Relaxed structures from a DFT study of Co(CH3NC(CH2)NCH3) adsorbed on Si-terminated CoSi2(111)

They can include metastable forms and reference structures, such as a clean host or a free molecule. Learned potentials proposed many of the starting structures, and made any amorphous part.

A slab (C4Co37H8N2Si72), relaxed in rev-vdW-DF2 with the first 54 atoms held:
123
Lattice="11.3475 0 0 -5.6737 9.8272 0 0 0 30" pbc="T T F"
Si 0 2.184 6
Si 3.783 2.184 6
Si 7.565 2.184 6
Si -1.891 5.46 6
Si 1.891 5.46 6
Si 5.674 5.46 6
Si -3.782 8.735 6
Si 0 8.735 6
Si 3.783 8.735 6
Co 1.891 1.092 6.772
Co 5.674 1.092 6.772
Co 9.456 1.092 6.772
Co 0 4.368 6.772
Co 3.783 4.368 6.772
Co 7.565 4.368 6.772
Co -1.891 7.643 6.772
Co 1.891 7.643 6.772
Co 5.674 7.643 6.772
Si 0 0 7.544
Si 3.783 0 7.544
Si 7.565 0 7.544
Si -1.891 3.276 7.544
Si 1.891 3.276 7.544
Si 5.674 3.276 7.544
Si -3.783 6.552 7.544
Si 0 6.552 7.544
Si 3.783 6.552 7.544
Si 1.891 1.092 9.088
Si 5.674 1.092 9.088
Si 9.456 1.092 9.088
Si 0 4.368 9.088
Si 3.783 4.368 9.088
Si 7.565 4.368 9.088
Si -1.891 7.643 9.088
Si 1.891 7.643 9.088
Si 5.674 7.643 9.088
Co 0 0 9.861
Co 3.783 0 9.861
Co 7.565 0 9.861
Co -1.891 3.276 9.861
Co 1.891 3.276 9.861
Co 5.674 3.276 9.861
Co -3.783 6.552 9.861
Co 0 6.552 9.861
Co 3.783 6.552 9.861
Si 0 2.184 10.633
Si 3.783 2.184 10.633
Si 7.565 2.184 10.633
Si -1.891 5.46 10.633
Si 1.891 5.46 10.633
Si 5.674 5.46 10.633
Si -3.782 8.735 10.633
Si 0 8.735 10.633
Si 3.783 8.735 10.633
Si -1.866 3.264 12.192
Si 1.92 3.266 12.181
Si 5.692 3.265 12.179
Si -3.761 6.529 12.195
Si 0.01 6.545 12.175
Si 3.805 6.532 12.181
Si -5.642 9.809 12.193
Si -1.861 9.82 12.195
Si 1.913 9.811 12.192
Co 0.027 2.172 12.945
Co 7.583 2.173 12.936
Co -1.864 5.448 12.948
Co 1.887 5.462 12.915
Co -3.751 8.717 12.939
Co 0.023 8.717 12.948
Co 3.806 8.718 12.945
Co 3.803 2.177 12.964
Co 5.69 5.446 12.964
Si 1.913 1.084 13.706
Si 5.691 1.087 13.693
Si 9.47 1.084 13.694
Si 0.011 4.347 13.722
Si 3.793 4.362 13.696
Si 7.578 4.355 13.693
Si -1.866 7.629 13.722
Si 1.915 7.644 13.722
Si 5.691 7.628 13.706
Si 1.901 5.453 15.135
Si -3.734 8.707 15.241
Si 0.002 2.169 15.259
Si 3.808 2.208 15.298
Si 7.593 2.167 15.254
Si -1.846 5.435 15.261
Si 5.665 5.426 15.299
Si 0.044 8.708 15.261
Si 3.796 8.74 15.259
Co 1.901 1.046 16.005
Co 5.693 1.08 15.976
Co 9.47 1.084 16.002
Co 0.063 4.349 16.049
Co 3.723 4.402 16.043
Co 7.585 4.356 15.976
Co -1.851 7.62 16.043
Co 1.939 7.597 16.049
Co 5.718 7.657 16.005
Si -1.874 3.278 16.658
Si -3.763 6.538 16.655
Si -5.664 9.821 16.679
Si -1.87 9.817 16.655
Si 1.898 9.81 16.658
Si 1.89 3.139 16.767
Si 5.71 3.255 16.762
Si -0.036 6.572 16.822
Si 3.9 6.621 16.768
Co 1.861 5.477 17.406
C 3.775 4.371 18.087
N 2.443 3.766 18.365
N 3.631 5.827 18.366
C 5.033 3.646 18.538
H 4.826 2.732 19.113
H 5.721 4.286 19.11
H 1.013 2.923 19.63
H 3.663 7.49 19.627
C 2.038 3.314 19.698
C 3.811 6.403 19.7
H 2.7 2.504 20.05
H 4.832 6.212 20.071
H 2.052 4.133 20.43
H 3.085 6.001 20.421

A slab (C4Co37H8N2Si72), relaxed in rev-vdW-DF2 with the first 54 atoms held:
123
Lattice="11.3475 0 0 -5.6737 9.8272 0 0 0 30" pbc="T T F"
Si 0 2.184 6
Si 3.783 2.184 6
Si 7.565 2.184 6
Si -1.891 5.46 6
Si 1.891 5.46 6
Si 5.674 5.46 6
Si -3.782 8.735 6
Si 0 8.735 6
Si 3.783 8.735 6
Co 1.891 1.092 6.772
Co 5.674 1.092 6.772
Co 9.456 1.092 6.772
Co 0 4.368 6.772
Co 3.783 4.368 6.772
Co 7.565 4.368 6.772
Co -1.891 7.643 6.772
Co 1.891 7.643 6.772
Co 5.674 7.643 6.772
Si 0 0 7.544
Si 3.783 0 7.544
Si 7.565 0 7.544
Si -1.891 3.276 7.544
Si 1.891 3.276 7.544
Si 5.674 3.276 7.544
Si -3.783 6.552 7.544
Si 0 6.552 7.544
Si 3.783 6.552 7.544
Si 1.891 1.092 9.088
Si 5.674 1.092 9.088
Si 9.456 1.092 9.088
Si 0 4.368 9.088
Si 3.783 4.368 9.088
Si 7.565 4.368 9.088
Si -1.891 7.643 9.088
Si 1.891 7.643 9.088
Si 5.674 7.643 9.088
Co 0 0 9.861
Co 3.783 0 9.861
Co 7.565 0 9.861
Co -1.891 3.276 9.861
Co 1.891 3.276 9.861
Co 5.674 3.276 9.861
Co -3.783 6.552 9.861
Co 0 6.552 9.861
Co 3.783 6.552 9.861
Si 0 2.184 10.633
Si 3.783 2.184 10.633
Si 7.565 2.184 10.633
Si -1.891 5.46 10.633
Si 1.891 5.46 10.633
Si 5.674 5.46 10.633
Si -3.782 8.735 10.633
Si 0 8.735 10.633
Si 3.783 8.735 10.633
Si -1.857 3.252 12.196
Si 1.915 3.252 12.181
Si 5.694 3.258 12.184
Si -3.761 6.538 12.194
Si 0.021 6.538 12.191
Si 3.815 6.532 12.188
Si -5.643 9.808 12.187
Si -1.876 9.809 12.186
Si 1.914 9.818 12.192
Co 3.8 2.161 12.937
Co 7.583 2.178 12.941
Co -1.873 5.443 12.943
Co 1.916 5.439 12.932
Co 5.699 5.436 12.937
Co 0.015 8.73 12.94
Co 3.805 8.721 12.924
Co 0.039 2.158 12.974
Co -3.759 8.721 12.955
Si 5.702 1.081 13.732
Si 9.471 1.08 13.695
Si 0.022 4.352 13.693
Si 3.798 4.364 13.713
Si 7.578 4.356 13.727
Si -1.874 7.632 13.717
Si 1.903 7.634 13.69
Si 5.688 7.63 13.709
Si 1.903 1.06 13.763
Si 3.764 2.153 15.157
Si 1.914 5.474 15.245
Si 3.76 8.713 15.224
Si 0.041 2.141 15.294
Si 7.574 2.174 15.261
Si 5.673 5.449 15.252
Si -1.89 5.455 15.255
Si -3.786 8.72 15.268
Si 0.014 8.758 15.252
Co 9.472 1.083 15.986
Co 3.786 4.35 16.018
Co 0.006 4.364 15.978
Co 7.56 4.351 16.047
Co -1.882 7.645 16.025
Co 1.88 7.642 15.993
Co 5.667 7.649 16.013
Co 1.934 1.032 16.128
Co 5.679 1.132 16.062
Si 7.576 0.004 16.657
Si -1.873 3.275 16.673
Si 1.874 3.348 16.723
Si 0 6.537 16.676
Si 7.561 6.535 16.651
Si 3.778 6.553 16.663
Si 5.594 9.799 16.75
Si -1.756 9.751 16.819
Si 5.709 3.316 16.858
Co 3.781 2.15 17.381
N 1.076 0.616 18.03
H -3.787 8.519 18.448
N 2.033 2.765 18.488
C 0.941 1.872 18.723
C -4.011 9.456 18.972
H 3.088 4.414 19.241
H 2.592 0.033 19.403
C -0.124 2.132 19.498
C 2.2 3.827 19.501
H 1.329 4.504 19.529
H 10.434 1.388 19.597
H -4.731 9.254 19.78
H -0.233 3.065 20.046
H 2.335 3.368 20.493

A slab (C4Co37H8N2Si72), relaxed in rev-vdW-DF2 with the first 54 atoms held:
123
Lattice="11.3475 0 0 -5.6737 9.8272 0 0 0 30" pbc="T T F"
Si 0 2.184 6
Si 3.783 2.184 6
Si 7.565 2.184 6
Si -1.891 5.46 6
Si 1.891 5.46 6
Si 5.674 5.46 6
Si -3.782 8.735 6
Si 0 8.735 6
Si 3.783 8.735 6
Co 1.891 1.092 6.772
Co 5.674 1.092 6.772
Co 9.456 1.092 6.772
Co 0 4.368 6.772
Co 3.783 4.368 6.772
Co 7.565 4.368 6.772
Co -1.891 7.643 6.772
Co 1.891 7.643 6.772
Co 5.674 7.643 6.772
Si 0 0 7.544
Si 3.783 0 7.544
Si 7.565 0 7.544
Si -1.891 3.276 7.544
Si 1.891 3.276 7.544
Si 5.674 3.276 7.544
Si -3.783 6.552 7.544
Si 0 6.552 7.544
Si 3.783 6.552 7.544
Si 1.891 1.092 9.088
Si 5.674 1.092 9.088
Si 9.456 1.092 9.088
Si 0 4.368 9.088
Si 3.783 4.368 9.088
Si 7.565 4.368 9.088
Si -1.891 7.643 9.088
Si 1.891 7.643 9.088
Si 5.674 7.643 9.088
Co 0 0 9.861
Co 3.783 0 9.861
Co 7.565 0 9.861
Co -1.891 3.276 9.861
Co 1.891 3.276 9.861
Co 5.674 3.276 9.861
Co -3.783 6.552 9.861
Co 0 6.552 9.861
Co 3.783 6.552 9.861
Si 0 2.184 10.633
Si 3.783 2.184 10.633
Si 7.565 2.184 10.633
Si -1.891 5.46 10.633
Si 1.891 5.46 10.633
Si 5.674 5.46 10.633
Si -3.782 8.735 10.633
Si 0 8.735 10.633
Si 3.783 8.735 10.633
Si -1.866 3.258 12.196
Si 1.921 3.257 12.193
Si 5.707 3.258 12.197
Si -3.754 6.534 12.172
Si 0.031 6.54 12.195
Si 3.812 6.54 12.194
Si -5.65 9.808 12.178
Si -1.86 9.805 12.181
Si 1.919 9.807 12.202
Co 0.02 2.162 12.937
Co 3.813 2.162 12.935
Co -1.864 5.451 12.936
Co 1.918 5.451 12.93
Co 5.7 5.451 12.939
Co -3.76 8.718 12.919
Co 7.593 2.168 12.959
Co 0.016 8.721 12.957
Co 3.817 8.722 12.96
Si 1.912 1.089 13.71
Si 5.694 1.077 13.73
Si 9.479 1.075 13.736
Si 0.022 4.354 13.699
Si 3.803 4.354 13.7
Si 7.588 4.37 13.704
Si -1.869 7.623 13.731
Si 1.912 7.638 13.718
Si 5.693 7.622 13.733
Si -3.762 8.727 15.129
Si 0.033 2.158 15.248
Si 3.799 2.156 15.249
Si 1.917 5.438 15.25
Si 7.591 2.188 15.275
Si 5.686 5.449 15.26
Si -1.854 5.451 15.257
Si -0.017 8.689 15.285
Si 3.85 8.688 15.285
Co 1.917 1.063 16.017
Co 0.026 4.338 15.994
Co 3.805 4.335 15.996
Co 7.591 4.423 16.012
Co 1.916 7.631 16.014
Co 5.699 1.062 16.051
Co 9.481 1.061 16.056
Co -1.942 7.6 16.064
Co 5.769 7.594 16.064
Si -1.877 3.264 16.657
Si 1.912 3.258 16.671
Si 5.7 3.266 16.653
Si 0.013 6.529 16.677
Si 3.81 6.524 16.682
Si 1.911 9.802 16.686
Si 0.003 0.026 16.79
Si 3.823 0.029 16.793
Si 7.579 6.404 17.251
Co -3.763 8.704 17.44
H 7.58 4.033 18.839
N 7.572 6.112 19.005
N -3.772 8.444 19.235
H 1.901 0.696 19.441
C 7.568 4.795 19.626
C -3.782 7.211 19.859
C -3.784 9.635 20.081
H 6.663 4.645 20.24
H 8.457 4.65 20.263
H -4.69 9.667 20.709
H -2.896 9.665 20.735
C -3.799 7.083 21.228
H 7.542 6.11 21.707
H -3.805 7.954 21.873

A slab (C4Co37H8N2Si72), relaxed in rev-vdW-DF2 with the first 54 atoms held:
123
Lattice="11.3475 0 0 -5.6737 9.8272 0 0 0 30" pbc="T T F"
Si 0 2.184 6
Si 3.783 2.184 6
Si 7.565 2.184 6
Si -1.891 5.46 6
Si 1.891 5.46 6
Si 5.674 5.46 6
Si -3.782 8.735 6
Si 0 8.735 6
Si 3.783 8.735 6
Co 1.891 1.092 6.772
Co 5.674 1.092 6.772
Co 9.456 1.092 6.772
Co 0 4.368 6.772
Co 3.783 4.368 6.772
Co 7.565 4.368 6.772
Co -1.891 7.643 6.772
Co 1.891 7.643 6.772
Co 5.674 7.643 6.772
Si 0 0 7.544
Si 3.783 0 7.544
Si 7.565 0 7.544
Si -1.891 3.276 7.544
Si 1.891 3.276 7.544
Si 5.674 3.276 7.544
Si -3.783 6.552 7.544
Si 0 6.552 7.544
Si 3.783 6.552 7.544
Si 1.891 1.092 9.088
Si 5.674 1.092 9.088
Si 9.456 1.092 9.088
Si 0 4.368 9.088
Si 3.783 4.368 9.088
Si 7.565 4.368 9.088
Si -1.891 7.643 9.088
Si 1.891 7.643 9.088
Si 5.674 7.643 9.088
Co 0 0 9.861
Co 3.783 0 9.861
Co 7.565 0 9.861
Co -1.891 3.276 9.861
Co 1.891 3.276 9.861
Co 5.674 3.276 9.861
Co -3.783 6.552 9.861
Co 0 6.552 9.861
Co 3.783 6.552 9.861
Si 0 2.184 10.633
Si 3.783 2.184 10.633
Si 7.565 2.184 10.633
Si -1.891 5.46 10.633
Si 1.891 5.46 10.633
Si 5.674 5.46 10.633
Si -3.782 8.735 10.633
Si 0 8.735 10.633
Si 3.783 8.735 10.633
Si 1.929 3.254 12.178
Si 5.698 3.26 12.178
Si 9.463 3.26 12.197
Si -3.759 6.538 12.191
Si 3.802 6.526 12.188
Si 0.017 6.553 12.197
Si -5.642 9.823 12.188
Si -1.865 9.814 12.178
Si 1.906 9.819 12.183
Co 0.03 2.183 12.934
Co 1.906 5.434 12.934
Co 5.695 5.437 12.938
Co -1.877 5.451 12.943
Co -3.752 8.728 12.938
Co 3.806 8.721 12.911
Co 3.826 2.159 12.952
Co 7.562 2.167 12.974
Co 0.013 8.746 12.974
Si 1.905 1.08 13.712
Si 9.474 1.083 13.676
Si 0.011 4.361 13.718
Si 3.8 4.361 13.712
Si 7.574 4.356 13.735
Si -1.877 7.641 13.735
Si 1.908 7.632 13.676
Si 5.693 7.632 13.688
Si 5.702 1.076 13.798
Si 0.024 2.177 15.246
Si 3.831 2.156 15.167
Si 1.909 5.442 15.246
Si 5.675 5.468 15.246
Si -3.789 8.73 15.246
Si 3.837 8.704 15.207
Si 7.56 2.187 15.291
Si -1.885 5.456 15.25
Si -0.006 8.738 15.291
Co 1.927 1.087 16.017
Co 9.468 1.082 15.957
Co 3.805 4.339 16.017
Co -0.009 4.373 16.037
Co 1.906 7.638 15.957
Co 5.692 7.633 15.997
Co 7.58 4.379 16.057
Co -1.894 7.625 16.057
Co 5.679 1.088 16.282
Si 1.977 9.777 16.605
Si 9.46 3.255 16.679
Si 0.02 6.559 16.679
Si 3.785 6.551 16.654
Si 7.559 6.555 16.718
Si -5.673 9.825 16.655
Si 1.794 3.332 16.783
Si 5.736 3.417 16.865
Si -1.983 9.702 16.866
Co 3.654 2.258 17.387
C 6.53 0.596 18.258
C 5.256 1.333 18.308
N 3.999 0.648 18.524
N 5.221 2.763 18.524
H 7.348 1.182 18.702
H 0.757 9.422 18.701
H 5.206 4.487 19.691
H -3.175 9.634 19.697
C 3.474 0.293 19.841
C 5.268 3.399 19.839
H 6.218 3.163 20.348
H -1.521 9.412 20.348
H 3.331 1.179 20.475
H 4.427 3.086 20.473
